Relaxed surfaces of PdSnSe (P213)

Miller indices refer to the conventional cell with roughly a = 6.3 Å. A slab's termination, or an adsorbate's site, needn't be the most stable one. Unless it was free, the lattice is the bulk crystal's, which may come from another functional.

A (100) slab (8 Pd, 8 Se and 8 Sn atoms), relaxed in r2SCAN+rVV10:
24
Lattice="6.3007 0 0 0 6.3007 0 0 0 25.3071" pbc="T T F"
Se 1 5.226 7.189
Sn 2.374 1.91 7.731
Pd 3.33 5.89 7.806
Pd 0.117 3.069 8.05
Sn 5.623 0.586 8.501
Se 4.091 3.75 8.629
Se 2.272 1.086 10.413
Sn 0.792 4.233 10.356
Pd 6.278 0.292 11.11
Pd 3.188 3.361 11.078
Se 5.52 2.625 11.822
Sn 3.899 5.774 11.794
Sn 2.401 2.623 13.513
Se 0.78 5.775 13.485
Pd 3.113 0.21 14.229
Pd 0.023 3.442 14.198
Se 4.029 4.237 14.894
Sn 5.509 1.083 14.951
Se 2.21 0.6 16.678
Sn 0.678 3.736 16.807
Pd 6.184 6.219 17.258
Pd 2.971 2.74 17.501
Sn 3.926 5.06 17.577
Se 5.301 2.076 18.118

A (100) slab (8 Pd, 8 Se and 8 Sn atoms), relaxed in r2SCAN+rVV10:
24
Lattice="6.3007 0 0 0 6.3007 0 0 0 26.8206" pbc="T T F"
Se 5.368 3.506 7.518
Sn 5.764 0.795 7.678
Pd 3.861 5.367 8.46
Se 2.122 0.841 9.064
Sn 0.559 4.027 9.617
Pd 2.937 3.112 10.181
Pd 6.076 0.117 10.299
Se 5.248 2.414 11.037
Sn 3.644 5.54 11.057
Sn 2.087 2.363 12.605
Se 0.477 5.531 12.635
Pd 5.968 3.176 13.378
Pd 2.818 6.275 13.443
Sn 5.237 0.787 14.216
Se 3.627 3.92 14.186
Se 2.097 0.736 15.784
Sn 0.494 3.912 15.764
Pd 2.926 3.034 16.522
Pd 6.087 0.038 16.64
Sn 3.71 5.424 17.204
Se 5.273 2.31 17.757
Pd 0.711 4.084 18.36
Sn 2.614 2.356 19.142
Se 2.218 5.945 19.303

A (210) slab (16 Pd, 16 Se and 16 Sn atoms), relaxed in r2SCAN+rVV10:
48
Lattice="6.3007 0 0 0 14.0888 0 0 0 25.5238" pbc="T T F"
Se 2.579 4.95 7.8
Se 3.521 12.197 8.013
Se 1.089 0.713 8.171
Se 5.218 8.764 8.204
Sn 6.262 4.775 8.421
Sn 4.761 1.878 8.548
Pd 2.966 9.837 8.558
Pd 5.635 13.165 8.657
Sn 0.502 10.786 8.917
Sn 2.168 7.355 9.039
Pd 2.152 2.835 9.077
Pd 3.015 0.041 9.77
Pd 6.052 6.993 9.92
Se 5.305 3.107 11.016
Se 3.763 6.648 10.997
Sn 3.811 10.293 11.018
Sn 5.273 13.667 11.185
Pd 3.073 4.206 11.385
Pd 6.219 11.229 11.47
Sn 0.679 5.212 11.641
Se 2.242 12.39 11.609
Sn 2.154 1.755 11.653
Se 0.601 8.792 11.761
Pd 2.966 8.427 12.7
Pd 6.116 1.435 12.824
Se 3.751 1.07 13.763
Sn 3.83 4.65 13.883
Sn 5.305 8.107 13.871
Se 5.393 11.561 13.915
Pd 6.223 5.657 14.139
Pd 3.069 12.722 14.053
Sn 2.122 10.284 14.339
Se 0.613 3.214 14.526
Se 2.155 6.755 14.508
Sn 0.66 13.658 14.506
Pd 2.901 2.869 15.604
Pd 6.165 9.822 15.754
Pd 5.303 7.027 16.447
Sn 5.319 2.507 16.485
Sn 3.652 13.165 16.607
Pd 2.484 10.786 16.867
Pd 6.116 0.026 16.966
Sn 1.611 7.984 16.976
Sn 3.112 5.088 17.103
Se 2.068 1.098 17.32
Se 4.239 9.149 17.353
Se 0.37 11.754 17.51
Se 5.729 4.912 17.724

A (110) slab (12 Pd, 12 Se and 12 Sn atoms), relaxed in r2SCAN+rVV10:
36
Lattice="6.3007 0 0 0 8.9105 0 0 0 27.6471" pbc="T T F"
Se 0.771 1.238 7.141
Se 5.527 5.722 8.084
Pd 3.269 6.669 8.327
Pd 2.984 1.926 8.356
Sn 0.91 7.789 8.472
Sn 5.535 2.132 9.2
Sn 2.384 4.327 9.23
Pd 6.265 4.492 10.33
Sn 3.952 7.87 10.517
Pd 0.025 0.01 10.649
Se 2.341 1.104 10.593
Se 3.904 4.444 11.494
Se 0.781 6.626 11.59
Sn 0.742 3.343 12.634
Pd 3.185 2.248 12.694
Pd 3.107 6.614 12.673
Se 5.52 1.154 12.777
Sn 5.525 6.685 13.778
Sn 2.375 8.908 13.869
Se 2.369 5.529 14.87
Pd 6.257 0.069 14.974
Sn 3.892 3.34 15.013
Pd 0.035 4.435 14.953
Se 3.931 0.057 16.058
Se 0.753 2.238 16.154
Pd 3.175 6.673 16.998
Se 5.491 5.579 17.054
Sn 0.802 7.723 17.13
Pd 3.115 2.191 17.317
Sn 5.534 2.356 18.417
Sn 2.384 4.551 18.447
Sn 4.061 7.805 19.176
Pd 0.119 0.014 19.32
Pd 6.134 4.757 19.291
Se 2.377 0.961 19.563
Se 3.921 5.444 20.506

A (201) slab (16 Pd, 16 Se and 16 Sn atoms), relaxed in r2SCAN+rVV10:
48
Lattice="6.3007 0 0 0 14.0888 0 0 0 24.9343" pbc="T T F"
Sn 5.102 13.058 7.579
Pd 6.114 1.408 7.697
Se 5.448 7.124 7.696
Pd 3.237 8.22 7.733
Se 0.975 3.614 7.822
Sn 0.813 9.096 7.842
Se 3.746 1.678 8.267
Se 2.495 12.403 8.357
Pd 3.167 3.959 9.043
Pd 0.016 11.254 9.048
Sn 3.882 10.238 9.278
Sn 2.386 6.403 9.428
Sn 5.639 4.443 9.799
Sn 0.812 1.102 10.074
Pd 3.208 0.013 10.212
Pd 6.289 7.008 10.289
Se 5.575 13.057 10.65
Se 0.828 9.46 10.78
Se 3.967 7.381 11.355
Se 2.371 3.878 11.471
Pd 0.05 2.852 11.833
Pd 3.164 9.816 11.776
Sn 3.925 1.79 12.093
Sn 2.399 12.348 12.06
Sn 0.775 6.663 12.841
Sn 5.55 10.194 12.874
Pd 3.201 5.602 13.101
Pd 0.013 12.726 13.158
Se 5.521 4.575 13.463
Se 0.817 1.073 13.579
Se 3.978 13.082 14.154
Se 2.424 9.485 14.284
Pd 3.139 1.445 14.645
Pd 0.058 8.441 14.722
Sn 3.962 7.351 14.861
Sn 2.488 4.01 15.135
Sn 5.536 2.05 15.506
Sn 0.732 12.304 15.656
Pd 0.017 4.494 15.892
Pd 3.166 11.288 15.886
Se 5.645 10.139 16.577
Se 0.595 6.775 16.667
Se 4.126 4.839 17.112
Sn 3.963 13.446 17.092
Pd 0.087 0.233 17.201
Se 2.298 1.33 17.238
Pd 2.964 7.045 17.237
Sn 1.951 9.484 17.355
